Relaxed point defects in TaZn2Au3O6 (C2/m)

Each is one defect in a periodic cell, named by the atoms that it adds and removes. Nearby atoms may have rearranged, and its site needn't be the most stable one. Unless it was free, the lattice is the bulk crystal's, which may come from another functional.

Zn in place of one O atom (Au18O35Ta6Zn13, charge -3, atomic moments summing to 0.8 μB), loosely relaxed in r2SCAN:
72
Lattice="7.1894 0 -6.2236 -5.3905 9.3102 0.0004 8.9822 0 6.2223" pbc="T T T"
O 6.317 1.388 -5.357
O 3.701 6.071 -5.196
O 3.313 8.984 -5.195
Zn 7.319 2.828 -4.543
Au 3.618 3.145 -3.262
Au 0.94 4.836 -3.229
Au 0.803 7.825 -3.223
Au 6.276 7.829 -3.201
Au 6.245 4.757 -3.099
Au 3.648 6.201 -3.144
Au 3.321 9.061 -3.07
Au 9.509 2.415 -2.981
Au 6.712 1.844 -2.39
O 3.376 3.297 -1.288
O 1.046 1.267 -1.175
O 1.042 4.997 -1.237
O 8.973 6.166 -1.168
O 0.776 7.896 -1.151
O 6.24 7.87 -1.152
O -1.726 9.107 -1.248
O 9.065 9.222 -1.2
O 6.408 4.823 -1.082
O -1.832 6.106 -1.114
O 3.6 6.256 -1.088
O 9.006 3.253 -0.966
O 11.797 4.674 -1.037
O 3.684 9.284 -0.991
O 11.688 1.473 -0.942
Zn 2.856 1.58 -0.506
O 5.505 1.827 -0.509
Ta 2.598 4.639 -0.151
Ta 8.094 4.72 -0.167
Ta 5.288 0.009 -0.099
Ta 10.81 0.006 -0.072
Zn 13.55 1.514 -0.074
Zn -2.752 7.678 -0.108
Zn 8.096 7.743 -0.082
Zn 8.135 1.599 0.023
Zn 10.814 3.152 0.04
Zn -0.003 6.186 -0.041
Zn 5.344 6.207 -0.015
Zn 10.848 6.223 0.037
Zn 2.673 7.762 -0.047
O 1.739 3.329 0.821
O 7.078 0.049 0.864
O 9.85 7.795 0.937
O 9.937 1.502 1.013
Zn 5.405 3.067 1
O 12.687 3.127 0.962
O 7.408 3.237 1.034
O 4.321 4.709 0.984
O 9.824 4.753 0.984
O 7.221 6.134 1.008
O 1.825 6.218 0.971
O -0.853 7.75 0.978
O 4.616 7.84 1.046
O 7.149 9.255 0.958
O -0.99 4.644 1.066
Zn 3.398 0.853 1.704
Au 9.958 1.457 3.036
Au 1.79 6.202 3.008
Au 7.181 6.173 3.049
Au 7.226 9.212 2.962
Au 1.765 9.306 2.96
Au 5.03 1.955 3.148
Au 7.522 3.165 3.109
Au 4.37 4.753 3.12
Au 4.485 7.718 3.067
O 7.153 3.17 5.106
O 4.419 7.706 5.088
Ta 8.979 0.027 6.096
Ta 6.396 4.578 6.126

Zn in place of one O atom (Au18O35Ta6Zn13, charge -5, atomic moments summing to 0.8 μB), loosely relaxed in r2SCAN:
72
Lattice="7.1894 0 -6.2236 -5.3905 9.3102 0.0004 8.9822 0 6.2223" pbc="T T T"
Ta 7.267 0.108 -6.045
O 6.258 1.699 -5.218
O 3.591 6.067 -5.149
Zn 4.795 8.009 -4.259
Au 8.421 0.203 -3.478
Au 3.714 3.205 -3.203
Au 6.25 1.796 -3.144
Au 8.996 3.151 -3.114
Au 6.389 4.57 -3.141
Au 3.631 6.088 -3.066
Au 0.904 7.724 -3.138
Au 11.33 0.563 -3.001
Au 6.699 7.22 -2.824
O 3.938 0.167 -1.417
O 1.115 4.452 -1.215
O 0.663 1.501 -1.12
O 6.334 1.605 -1.086
O 3.7 3.236 -1.146
O 8.906 3.207 -1.063
O 11.619 4.677 -1.116
O 1.05 7.95 -1.147
O 8.979 0.022 -1.016
O 11.603 1.695 -0.981
O 3.593 6.128 -1.019
O 8.952 6.144 -0.981
O 14.485 0.08 -0.92
O 6.313 4.701 -0.75
O 6.244 7.689 -0.697
Zn -2.862 8.354 -0.605
Ta 10.762 0.065 -0.325
Zn -0.106 3.144 -0.254
Ta 5.435 0.003 -0.168
Ta 2.694 4.553 -0.17
Zn 13.435 1.65 -0.038
Ta 8.052 4.674 -0.038
Zn 10.781 6.255 -0.005
Zn 2.702 7.744 0.016
Zn 8.103 1.52 0.058
Zn 5.378 3.052 0.065
Zn 10.794 3.147 0.11
Zn 8.107 7.836 0.081
Zn 5.34 6.203 0.293
O -0.952 4.81 0.389
O -0.984 7.874 0.589
Zn 2.588 1.265 0.772
O 12.439 0.13 0.908
O 4.549 1.427 0.951
O 9.935 1.475 1.015
O 1.918 3.177 1.034
O 12.677 3.345 0.977
O 9.825 4.654 1.027
O 1.94 6.076 0.956
O 9.896 7.807 1.036
O 4.469 7.895 1.04
O 7.336 3.108 1.067
O 4.39 4.579 1.072
O 1.62 9.293 1.068
O 7.417 6.121 1.174
Zn -0.004 6.242 1.209
Au 12.62 0.173 2.86
Au 9.91 4.6 3.023
Au 9.813 1.518 3.062
Au 7.102 3.09 3.052
Au 4.449 4.571 3.09
Au 2.033 6.117 3.135
Au 7.12 6.294 3.133
Au 4.312 7.905 3.054
Au 7.073 0.014 3.201
O 6.939 3.178 5.041
O 6.568 6.502 5.034
O 4.207 7.925 5.108
Ta 6.248 4.858 5.995

Zn in place of one Au atom (Au17O36Ta6Zn13, charge +1), loosely relaxed in r2SCAN:
72
Lattice="7.1894 0 -6.2236 -5.3905 9.3102 0.0004 8.9822 0 6.2223" pbc="T T T"
Ta 7.169 0.029 -6.143
O 3.657 6.103 -5.165
O 6.36 1.453 -4.999
Au 6.292 7.778 -3.151
Au 8.962 0.011 -3.091
Zn 6.352 1.922 -3.112
Au 3.643 3.071 -3.119
Au 8.95 3.08 -3.113
Au 0.915 4.633 -3.113
Au 6.293 4.623 -3.115
Au 3.606 6.192 -3.107
Au 0.894 7.771 -3.116
Au -1.778 9.306 -3.123
O 6.222 1.463 -1.228
O 3.668 0.009 -1.071
O 11.623 1.467 -1.064
O 3.553 3.171 -1.061
O 8.919 3.165 -1.062
O 6.387 4.632 -1.067
O 11.761 4.645 -1.052
O 0.995 4.658 -1.054
O -1.83 6.116 -1.054
O 8.927 6.114 -1.057
O 0.872 7.815 -1.06
O 6.237 7.831 -1.074
O 9.067 0.002 -1.043
O 14.487 0.031 -1.03
O 0.825 1.474 -1.015
O 3.552 6.13 -1.047
Ta 5.416 0.032 -0.099
Zn 2.697 1.545 0.003
Zn 8.094 1.549 -0.009
Zn 13.476 1.547 0.016
Zn -0.004 3.107 -0.015
Zn 5.392 3.105 0.006
Zn 10.787 3.086 -0.007
Ta 2.696 4.654 -0.006
Ta 8.098 4.659 0.034
Zn -0.002 6.216 0.03
Zn 5.388 6.202 -0.024
Zn 10.791 6.225 -0.011
Zn -2.692 7.769 0.02
Zn 2.695 7.761 0.026
Zn 8.082 7.757 -0.045
Ta 5.392 9.303 0.005
O 7.068 0.031 1.026
O 4.568 1.473 1.014
O 7.227 3.153 1.032
O 9.805 4.64 1.043
O 7.212 6.124 1.035
O -0.848 7.854 1.007
O 7.104 9.295 1.044
O 1.713 0.006 1.082
O 9.945 1.474 1.059
O 1.834 3.171 1.055
O 12.65 3.157 1.053
O -0.99 4.634 1.061
O 4.392 4.644 1.051
O 1.847 6.13 1.051
O 4.541 7.834 1.063
O 9.906 7.808 1.05
Au 7.188 0.025 3.109
Au 4.506 1.533 3.09
Au 9.882 1.536 3.132
Au 7.188 3.088 3.11
Au 4.479 4.636 3.107
Au 1.806 6.199 3.112
Au 7.178 6.185 3.103
Au 4.484 7.778 3.144
O 7.152 3.148 5.189
O 4.45 7.854 5.22
Ta 6.281 4.66 6.186

Ta in place of one O atom (Au18O35Ta7Zn12, charge +1), loosely relaxed in r2SCAN:
72
Lattice="7.1894 0 -6.2236 -5.3905 9.3102 0.0004 8.9822 0 6.2223" pbc="T T T"
Ta 4.517 4.591 -6.124
Ta 1.776 9.223 -6.107
O 6.354 1.515 -5.215
O 3.618 6.117 -5.183
Au 6.328 1.446 -3.166
Au 9.043 0.029 -3.133
Au 8.81 3.208 -3.076
Au 6.277 4.695 -3.094
Au 3.581 6.262 -3.146
Au 6.251 7.707 -3.087
Au 3.55 3.152 -3.027
Au 0.898 7.764 -2.972
O 9.152 0.067 -1.08
O 6.372 1.288 -1.136
O 0.809 4.716 -1.08
O 3.562 6.341 -1.084
O -1.579 9.104 -1.132
O 11.705 1.433 -1.018
O 0.87 1.454 -1.031
O 8.919 3.184 -1.044
O 6.389 4.649 -1.03
O 11.797 4.624 -1.016
O -1.889 6.081 -1.031
O 8.965 6.133 -1.014
O 6.24 7.778 -1.028
O 9.113 9.259 -1.039
O 3.444 3.391 -0.923
O 0.85 7.882 -0.907
Zn 2.713 1.246 -0.401
Zn 5.626 2.944 -0.419
Ta 2.517 4.976 -0.254
Zn 0.012 3.069 -0.065
Zn 10.81 3.062 -0.076
Ta 10.817 0.013 -0.009
Zn 8.147 1.539 0.009
Zn 13.496 1.516 -0.007
Zn 5.392 6.21 0.044
Zn 10.806 6.199 -0.025
Zn -0.107 6.367 0.001
Zn -2.699 7.694 -0.05
Zn 8.087 7.73 -0.032
Zn 2.637 7.946 0.016
Ta 8.119 4.655 0.105
Ta 5.245 0.268 0.258
O 9.869 4.649 1.024
O 4.498 7.844 1.046
O 7.144 9.256 1.037
O 7.083 0.097 1.086
O 9.975 1.477 1.067
O 12.646 3.138 1.117
O 7.393 3.167 1.098
O 1.846 3.31 1.081
O -0.955 4.685 1.073
O 4.262 4.746 1.095
O 7.2 6.115 1.07
O 1.819 6.153 1.099
O 9.903 7.806 1.142
O -0.904 7.902 1.089
O -3.713 9.169 1.055
Ta 3.763 2.82 1.357
Au 4.75 1.177 2.941
Au 9.91 1.531 3.124
Au 7.17 3.087 3.135
Au 9.853 4.668 3.075
Au 7.178 6.162 3.136
Au 4.469 7.794 3.1
Au 7.271 9.184 3.063
Au 1.872 9.304 3.135
Au 4.479 4.83 3.181
Au 1.78 6.234 3.151
O 7.123 3.167 5.192
O 4.429 7.846 5.159

Ta in place of one O atom (Au18O35Ta7Zn12, charge +3), loosely relaxed in r2SCAN:
72
Lattice="7.1894 0 -6.2236 -5.3905 9.3102 0.0004 8.9822 0 6.2223" pbc="T T T"
Ta 1.791 9.294 -6.198
O 6.351 1.497 -5.182
O 3.699 6.246 -5.147
Au 3.634 0.008 -3.108
Au 8.988 0.041 -3.086
Au 6.266 1.483 -3.134
Au 3.577 3.033 -3.132
Au 6.32 4.676 -3.137
Au 3.65 6.23 -3.129
Au 6.336 7.638 -3.112
Au 0.913 7.702 -3.109
Au 8.757 3.107 -3.02
O 11.592 1.506 -1.149
O 3.457 3.046 -1.092
O 6.413 4.803 -1.113
O 3.637 6.192 -1.089
O 6.256 7.832 -1.072
O 3.724 0.023 -0.969
O 9.039 0.007 -1.036
O 14.466 0.016 -1.044
O 6.191 1.401 -1.04
O 0.81 1.537 -1.037
O 8.825 3.148 -0.976
O 0.859 4.504 -1.017
O -1.821 6.101 -0.979
O 8.939 6.155 -1.03
O 0.929 7.672 -1.04
Zn 5.515 3.139 -0.56
O 11.62 4.632 -0.633
Ta 2.649 4.734 -0.38
Ta 10.829 0.086 -0.162
Zn -0.242 3.034 -0.155
Zn 2.631 1.475 -0.093
Zn 13.413 1.521 -0.078
Ta 0.094 9.117 -0.125
Zn 10.715 3.034 0.003
Ta 8.094 4.723 0.036
Zn -2.675 7.757 0.014
Zn 8.065 7.782 0.013
Ta 13.394 4.633 0.066
Zn 10.744 6.229 0.127
Zn 5.445 6.298 0.143
Zn 2.791 7.762 0.134
Zn 8.075 1.56 0.185
Zn -0.033 6.078 0.152
O 4.502 4.427 0.691
O 7.081 3.201 0.976
O 1.952 5.966 0.977
O 4.562 7.891 1.044
O 7.06 9.298 1.044
O 1.698 0.046 1.075
O 9.936 1.489 1.059
O 12.76 3.059 1.089
O -0.977 4.545 1.072
O 7.228 6.17 1.104
O -0.769 7.737 1.052
O 9.934 7.826 1.065
O 1.724 9.256 1.05
O 2.291 3.207 1.198
O 9.666 4.644 1.159
Ta 4.018 3.366 2.147
Au 4.685 0.957 2.424
Au 6.899 3.181 3.014
Au 9.864 1.588 3.112
Au 1.894 6.14 3.093
Au 4.549 8.057 3.094
Au 1.826 9.269 3.125
Au 9.802 4.578 3.161
Au 7.243 6.229 3.186
Au 4.617 5.424 3.354
O 6.96 3.228 5.069
O 4.506 7.948 5.154

Ta in place of one O atom (Au18O35Ta7Zn12, charge +5), loosely relaxed in r2SCAN:
72
Lattice="7.1894 0 -6.2236 -5.3905 9.3102 0.0004 8.9822 0 6.2223" pbc="T T T"
O 6.287 1.385 -5.282
O 3.695 6.157 -5.166
Au 3.381 9.299 -3.82
Au 6.314 1.488 -3.245
Au 6.32 4.439 -3.167
Au 0.927 7.757 -3.241
Au 9.091 3.073 -3.107
Au 3.61 3.163 -3.085
Au 3.655 6.221 -3.119
Au 6.421 7.066 -2.756
O 14.264 0.023 -1.292
O 6.271 1.597 -1.192
O 0.869 7.662 -1.18
O 9.006 3.16 -1.052
O 1.019 4.567 -1.08
O 6.406 4.614 -1.109
O 11.787 4.789 -1.07
O 3.577 6.136 -1.069
O 8.928 6.179 -1.09
O -1.804 9.306 -1.052
O 9.036 0.001 -1.011
O 3.621 3.152 -1.029
O -1.761 6.166 -1.016
O 0.896 1.438 -0.943
O 6.199 7.856 -0.852
O 11.551 1.498 -0.846
Ta 0.095 9.291 -0.565
Zn 2.661 1.611 -0.058
Ta 2.711 4.658 -0.077
Ta 8.115 4.677 -0.135
Zn -2.731 7.701 -0.052
Ta 10.602 0.012 0.049
Zn 8.098 1.578 0.007
Zn 5.434 3.174 0.036
Zn 0.034 6.091 -0.016
Zn 2.703 7.736 0.006
Zn 0.01 3.081 0.078
Zn 10.798 6.205 0.119
Zn 13.346 1.563 0.209
Zn 10.729 3.108 0.232
Zn 5.369 6.218 0.182
Zn 7.958 7.726 0.226
O 4.514 1.306 0.933
O 9.893 7.906 0.939
O 1.521 9.299 0.855
O 7.241 3.155 1.003
O -0.971 4.594 1.023
O 1.823 6.127 1.015
O -0.874 8.05 0.971
O 1.898 3.176 1.064
O 12.625 3.269 1.084
O 4.392 4.673 1.062
O 9.774 4.688 1.056
O 7.234 6.027 1.083
O 7.078 9.302 1.12
O 9.861 1.48 1.197
O 4.454 7.827 1.173
Ta 4.123 0.041 2.267
Au 6.914 0.006 2.887
Au 7.279 3.147 3.047
Au 12.53 0.004 3.131
Au 9.885 4.631 3.098
Au 4.472 4.887 3.098
Au 1.82 6.189 3.068
Au 7.24 6.166 3.137
Au 9.856 1.507 3.219
Au 4.454 7.826 3.195
Au 4.77 2.268 3.493
O 7.134 3.172 5.119
O 4.487 7.883 5.256
Ta 3.293 9.303 5.864
Ta 6.286 4.635 6.125

Ta in place of one O atom (Au18O35Ta7Zn12, charge -1), loosely relaxed in r2SCAN:
72
Lattice="7.1894 0 -6.2236 -5.3905 9.3102 0.0004 8.9822 0 6.2223" pbc="T T T"
Ta 4.506 4.628 -6.102
Ta 1.784 9.247 -6.084
O 6.368 1.519 -5.19
O 3.619 6.119 -5.134
O 3.444 9.111 -5.135
Au 6.387 1.495 -3.14
Au 3.571 3.229 -3.139
Au 6.35 4.636 -3.1
Au 3.597 6.303 -3.102
Au 6.283 7.665 -3.084
Au 3.631 9.296 -3.089
Au 0.886 7.805 -2.98
Au 9.558 2.784 -2.775
O 0.702 4.818 -1.182
O 6.36 1.317 -1.119
O 3.569 3.496 -1.116
O 8.927 6.106 -1.073
O 3.612 6.399 -1.054
O -1.621 9.07 -1.134
O 9.129 0.041 -1.022
O 0.851 1.412 -1.035
O 11.71 1.419 -1.002
O 6.387 4.645 -1.039
O 11.807 4.653 -0.985
O -1.924 6.071 -1.032
O 6.25 7.766 -1.017
O 9.108 9.239 -1.016
O 0.832 7.932 -0.919
O 8.778 3.106 -0.819
Zn 2.735 1.295 -0.481
Ta 2.459 4.949 -0.434
Zn 5.638 2.95 -0.315
Zn 10.795 3.068 -0.072
Zn 10.782 6.209 -0.056
Ta 10.815 0.01 -0.041
Zn 13.492 1.495 -0.021
Zn 0.005 3.092 -0.024
Zn -0.098 6.388 -0.002
Zn -2.708 7.7 -0.022
Zn 8.079 7.716 -0.007
Ta 8.089 4.661 0.065
Zn 5.36 6.203 0.073
Zn 2.632 7.908 0.059
Ta 5.235 0.274 0.227
Zn 8.113 1.536 0.215
O 1.831 3.428 0.725
O 4.221 4.741 1.039
O 9.871 4.712 0.989
O 1.814 6.157 0.982
O 7.147 9.259 1.045
O 7.091 0.063 1.106
O 10 1.469 1.096
O 12.613 3.112 1.052
O -0.949 4.695 1.074
O 7.165 6.129 1.082
O 9.871 7.794 1.12
O -0.92 7.878 1.083
O 4.531 7.861 1.086
O 7.32 3.259 1.21
Ta 3.636 2.864 1.293
Au 4.759 1.129 2.819
Au 9.813 4.746 3.009
Au 9.923 1.521 3.135
Au 1.765 6.118 3.06
Au 7.119 6.182 3.138
Au 4.464 7.81 3.126
Au 7.266 9.201 3.059
Au 7.129 3.141 3.218
Au 4.449 4.863 3.173
Au 1.881 9.267 3.164
O 4.42 7.821 5.186
O 7.141 3.151 5.258

Ta in place of one O atom (Au18O35Ta7Zn12, charge -3), loosely relaxed in r2SCAN:
72
Lattice="7.1894 0 -6.2236 -5.3905 9.3102 0.0004 8.9822 0 6.2223" pbc="T T T"
Ta 1.805 9.267 -6.141
O 6.406 1.497 -5.176
O 3.416 9.049 -5.165
O 3.728 6.163 -5.134
Au 3.585 3.158 -3.245
Au 6.458 1.557 -3.092
Au 6.359 4.628 -3.058
Au 3.617 6.342 -3.15
Au 6.318 7.668 -3.097
Au 3.659 9.278 -3.08
Au 0.865 7.891 -2.987
Au 9.226 2.697 -2.89
O 3.301 3.289 -1.275
O 3.543 6.532 -1.15
O 0.618 4.867 -1.107
O -1.916 6.102 -1.079
O 8.975 6.093 -1.136
O -1.66 9.158 -1.129
O 0.85 1.425 -1.021
O 6.383 1.399 -1.041
O 11.7 1.381 -1.012
O 6.416 4.607 -1.017
O 6.256 7.733 -1.028
O 9.071 9.219 -1.013
O 9.093 0.055 -0.946
O 0.775 8.04 -0.936
O 8.992 3.132 -0.746
O 11.732 4.697 -0.703
Ta 2.523 4.945 -0.649
Zn 2.717 1.328 -0.35
Zn 5.688 2.987 -0.102
Ta 5.423 9.277 -0.061
Zn 13.509 1.463 -0.013
Zn 10.866 3.015 0.01
Ta -2.642 4.646 0.01
Ta 8.171 4.683 -0.009
Zn -2.681 7.717 -0.04
Zn 8.085 7.697 0.007
Zn 0.012 3.128 0.079
Zn 5.356 6.199 0.09
Zn 10.811 6.27 0.087
Zn -0.037 6.417 0.058
Zn 2.586 7.916 0.083
Ta 5.222 0.32 0.22
Zn 8.168 1.547 0.241
O 4.079 4.822 0.626
O 1.804 3.584 0.692
O 1.811 6.215 0.882
O 12.722 3.042 0.995
O 7.169 6.115 1.034
O 7.139 9.236 1.043
O 7.085 0.086 1.131
O 10.059 1.445 1.128
O -1.029 4.699 1.147
O 9.773 4.861 1.127
O 4.561 7.838 1.091
O 9.856 7.825 1.115
O -0.907 7.889 1.066
O 7.393 3.236 1.154
Ta 3.582 3.022 1.319
Au 4.714 1.16 2.787
Au 1.888 6.049 2.967
Au 9.731 4.853 3.12
Au 7.015 6.144 3.082
Au 4.443 7.69 3.119
Au 7.239 9.206 3.06
Au 9.931 1.497 3.154
Au 7.218 3.115 3.186
Au 1.855 9.253 3.17
Au 4.551 4.156 3.381
O 4.418 7.803 5.165
O 7.219 3.143 5.254

Ta in place of one O atom (Au18O35Ta7Zn12, charge +2, atomic moments summing to 0.9 μB), loosely relaxed in r2SCAN:
72
Lattice="7.1894 0 -6.2236 -5.3905 9.3102 0.0004 8.9822 0 6.2223" pbc="T T T"
O 6.295 1.397 -5.192
O 6.144 4.606 -5.072
O 3.747 6.194 -5.121
Au 3.618 3.089 -3.199
Au 0.965 7.73 -3.228
Au 8.972 0.049 -3.113
Au 6.098 1.386 -3.131
Au 3.707 6.271 -3.111
Au 6.371 7.79 -3.124
Au 6.257 4.731 -3.026
Au 8.342 2.854 -2.911
O 3.601 3.031 -1.196
O 0.961 7.694 -1.172
O 11.614 1.513 -1.124
O 8.937 6.069 -1.126
O 3.716 6.245 -1.084
O 6.294 7.834 -1.077
O 9.062 9.304 -1.134
O 6.125 1.473 -1.018
O 0.848 1.551 -1.03
O 0.786 4.566 -1.015
O 6.38 4.738 -0.981
O -1.762 6.163 -0.983
O -1.693 9.305 -1.011
O 3.657 9.289 -1.045
O 8.947 3.122 -0.69
Ta 2.681 4.677 -0.67
O 11.686 4.682 -0.728
Ta 0.119 9.099 -0.289
Ta 10.821 0.083 -0.195
Zn 2.696 1.455 -0.071
Zn 5.485 3.123 -0.14
Zn 13.435 1.527 -0.018
Ta 8.159 4.715 0.005
Zn 8.081 7.762 0
Zn 10.8 3.068 0.117
Zn 2.806 7.72 0.148
Zn -2.68 7.769 0.118
Zn 5.445 6.247 0.201
Zn 10.832 6.219 0.211
Zn 8.112 1.58 0.318
Zn -0.02 3.065 0.261
Zn 0.016 6.093 0.267
O 2.077 3.264 0.767
O 4.198 4.465 0.756
O 1.938 6.004 0.847
O 1.674 0.019 1.034
O 12.68 3.126 1.036
O -0.733 7.846 1.03
O 9.937 7.842 0.964
O 4.582 7.864 1.049
O 1.673 9.277 0.989
O 7.087 9.289 1.02
O 9.992 1.406 1.11
O 7.089 3.207 1.098
O 7.278 6.183 1.122
O 9.743 4.769 1.198
Ta 3.375 3.449 2.189
Au 4.609 1.224 2.306
Au 1.97 5.936 2.981
Au 1.757 9.286 3.048
Au 9.876 1.552 3.136
Au 7.02 3.165 3.13
Au 4.508 7.939 3.089
Au 7.158 9.306 3.082
Au 9.796 4.629 3.192
Au 7.336 6.29 3.178
Au 4.852 5.253 3.256
O 7.122 3.165 5.182
O 4.515 7.862 5.151
Ta 8.977 0.005 6.067
Ta 6.289 4.647 6.142

Ta in place of one O atom (Au18O35Ta7Zn12, charge -2, atomic moments summing to 0.8 μB), loosely relaxed in r2SCAN:
72
Lattice="7.1894 0 -6.2236 -5.3905 9.3102 0.0004 8.9822 0 6.2223" pbc="T T T"
Ta 1.82 9.273 -6.12
O 6.394 1.512 -5.178
O 3.727 6.176 -5.136
O 3.439 9.125 -5.132
Au 3.586 3.157 -3.264
Au 6.434 1.54 -3.102
Au 6.364 4.642 -3.078
Au 3.616 6.325 -3.146
Au 6.313 7.66 -3.089
Au 3.637 9.277 -3.064
Au 0.87 7.871 -2.978
Au 9.242 2.692 -2.856
O 3.327 3.299 -1.292
O 6.374 1.377 -1.053
O 0.647 4.833 -1.1
O -1.913 6.119 -1.074
O 8.959 6.096 -1.116
O 3.567 6.495 -1.14
O -1.644 9.156 -1.121
O 9.103 0.049 -0.97
O 0.846 1.431 -1.033
O 11.693 1.394 -1.02
O 6.409 4.621 -1.039
O 6.264 7.745 -1.02
O 9.09 9.235 -1.004
O 0.798 8.007 -0.924
O 8.954 3.13 -0.733
O 11.73 4.72 -0.709
Ta 2.539 4.941 -0.59
Zn 2.744 1.39 -0.503
Zn 5.638 2.99 -0.217
Ta 5.435 9.29 -0.062
Zn 13.512 1.48 -0.038
Zn 10.844 3.043 0.042
Ta -2.638 4.657 0.003
Ta 8.147 4.694 0.005
Zn -2.686 7.74 -0.014
Zn 8.093 7.71 0.017
Zn 0.011 3.126 0.06
Zn 5.355 6.204 0.101
Zn 10.803 6.271 0.094
Zn -0.037 6.397 0.057
Zn 2.614 7.902 0.097
Ta 5.24 0.286 0.23
Zn 8.15 1.546 0.239
O 1.83 3.516 0.703
O 4.115 4.768 0.659
O 1.824 6.183 0.905
O 12.718 3.052 0.973
O 7.141 9.245 1.045
O 7.092 0.072 1.128
O 10.038 1.446 1.118
O 7.29 3.232 1.126
O -1.012 4.699 1.128
O 9.771 4.823 1.123
O 7.165 6.122 1.055
O 4.541 7.837 1.09
O 9.874 7.824 1.124
O -0.901 7.88 1.068
Ta 3.593 2.98 1.348
Au 4.746 1.128 2.786
Au 1.892 6.059 2.994
Au 9.903 1.509 3.143
Au 9.747 4.823 3.121
Au 7.031 6.168 3.098
Au 4.454 7.718 3.126
Au 7.255 9.203 3.062
Au 7.16 3.148 3.156
Au 1.865 9.256 3.175
Au 4.499 4.153 3.42
O 7.205 3.165 5.218
O 4.429 7.828 5.179

Ta in place of one Zn atom (Au18O36Ta7Zn11, charge +3), relaxed in r2SCAN:
72
Lattice="7.1894 0 -6.2236 -5.3905 9.3102 0.0004 8.9822 0 6.2223" pbc="T T T"
Ta 4.404 4.71 -6.172
O 6.436 1.579 -5.194
O 3.633 6.19 -5.193
Au 8.983 0.05 -3.155
Au 6.3 1.554 -3.098
Au 3.587 3.066 -3.105
Au 8.967 3.131 -3.113
Au 6.266 4.648 -3.085
Au 3.595 6.237 -3.134
Au 0.907 7.772 -3.065
Au 6.277 7.778 -3.114
O 9.061 0.012 -1.086
O 0.757 1.561 -1.054
O 8.943 3.19 -1.057
O 0.948 4.536 -1.059
O 11.821 4.637 -1.067
O 3.516 6.13 -1.086
O 8.93 6.172 -1.052
O 6.25 7.825 -1.062
O -1.676 9.29 -1.061
O 14.469 0.072 -0.989
O 6.231 1.48 -1.045
O 11.626 1.497 -1.049
O 3.479 3.141 -1.022
O 6.344 4.69 -1.021
O -1.771 6.083 -0.989
O 0.891 7.851 -1.015
Zn -2.653 7.781 -0.054
Ta 5.362 9.304 -0.059
Ta 5.42 0.022 0.043
Zn 2.78 1.512 -0.01
Zn 13.393 1.489 0.032
Zn 8.089 1.551 -0.016
Ta 0.002 3.097 -0.046
Zn 5.413 3.098 -0.014
Zn 10.753 3.075 0.009
Ta 2.794 4.72 -0.018
Ta 8.078 4.656 -0.012
Zn 5.444 6.235 0.034
Zn 10.735 6.183 -0.047
Zn 0.002 6.301 0.024
Zn 8.047 7.749 0.01
Zn 2.689 7.787 0.03
Ta 10.778 9.178 0.016
O 1.714 0.079 0.985
O 9.929 1.445 1.035
O 12.687 3.137 1.03
O 1.698 3.201 1.015
O 7.252 3.175 1.029
O -0.942 4.514 1.043
O 9.833 4.655 1.005
O 1.778 6.079 1.017
O 4.511 7.795 1.003
O 7.098 0 1.092
O 4.556 1.515 1.055
O 4.38 4.64 1.061
O 7.268 6.114 1.089
O 9.939 7.837 1.092
O -0.883 7.855 1.059
O 7.063 9.267 1.051
Au 9.869 1.534 3.08
Au 4.494 1.563 3.115
Au 7.193 3.108 3.086
Au 4.499 4.633 3.109
Au 9.906 4.648 3.065
Au 1.758 6.2 3.098
Au 4.483 7.746 3.061
Au 7.182 9.284 3.105
Au 7.188 0.037 3.158
Au 7.241 6.168 3.156
O 4.438 7.83 5.138
O 7.257 3.213 5.187

Ta in place of one Zn atom (Au18O36Ta7Zn11, charge +2, atomic moments summing to 0.8 μB), relaxed in r2SCAN:
72
Lattice="7.1894 0 -6.2236 -5.3905 9.3102 0.0004 8.9822 0 6.2223" pbc="T T T"
Ta 4.42 4.716 -6.151
O 3.654 6.187 -5.173
O 6.405 1.56 -5.092
Au 8.982 0.048 -3.16
Au 3.587 3.064 -3.108
Au 8.958 3.125 -3.12
Au 6.25 4.631 -3.077
Au 3.595 6.24 -3.121
Au 0.907 7.79 -3.112
Au 6.28 7.754 -3.119
Au 6.267 1.565 -3.027
O 11.618 1.489 -1.064
O 0.8 1.558 -1.144
O 8.932 3.193 -1.063
O 11.83 4.644 -1.062
O 3.516 6.143 -1.074
O 8.91 6.164 -1.068
O 6.256 7.812 -1.065
O -1.662 9.294 -1.064
O 3.661 9.29 -1.091
O 14.455 0.102 -0.997
O 6.247 1.487 -0.977
O 3.499 3.143 -1.013
O 0.945 4.543 -1.05
O 6.34 4.692 -1.003
O -1.791 6.082 -1.008
O 0.877 7.844 -1.042
Zn 10.737 6.23 -0.057
Zn -2.686 7.791 -0.08
Ta 5.361 9.284 -0.076
Zn 2.807 1.517 -0.011
Zn 8.087 1.549 -0.008
Zn 13.372 1.5 0.029
Ta -0.004 3.02 -0.02
Zn 5.412 3.106 0.02
Zn 10.759 3.093 -0.018
Ta 2.764 4.715 -0.046
Ta 8.089 4.658 -0.007
Zn -0.002 6.26 -0.011
Zn 2.688 7.776 0.032
Zn 8.079 7.757 0.023
Ta 0.029 9.295 0.048
Ta 10.782 9.294 0
Zn 5.444 6.226 0.073
O 1.727 0.103 0.984
O 9.921 1.461 0.975
O 12.665 3.135 1.017
O 1.712 3.184 1.013
O -0.951 4.531 1.043
O 9.835 4.678 0.998
O 1.78 6.081 1.018
O -0.889 7.827 1.05
O 4.519 7.807 1.022
O 9.939 7.839 1.045
O 7.052 9.272 1.041
O 4.563 1.496 1.063
O 7.259 3.187 1.05
O 4.351 4.642 1.067
O 7.267 6.124 1.087
O 1.714 9.277 1.094
Au 9.917 1.551 3.02
Au 4.496 1.55 3.111
Au 7.206 3.109 3.107
Au 4.495 4.642 3.116
Au 9.919 4.637 3.072
Au 1.753 6.196 3.091
Au 7.241 6.167 3.148
Au 4.487 7.767 3.095
Au 7.189 9.282 3.098
Au 7.19 0.038 3.157
O 7.256 3.19 5.203
O 4.445 7.818 5.169
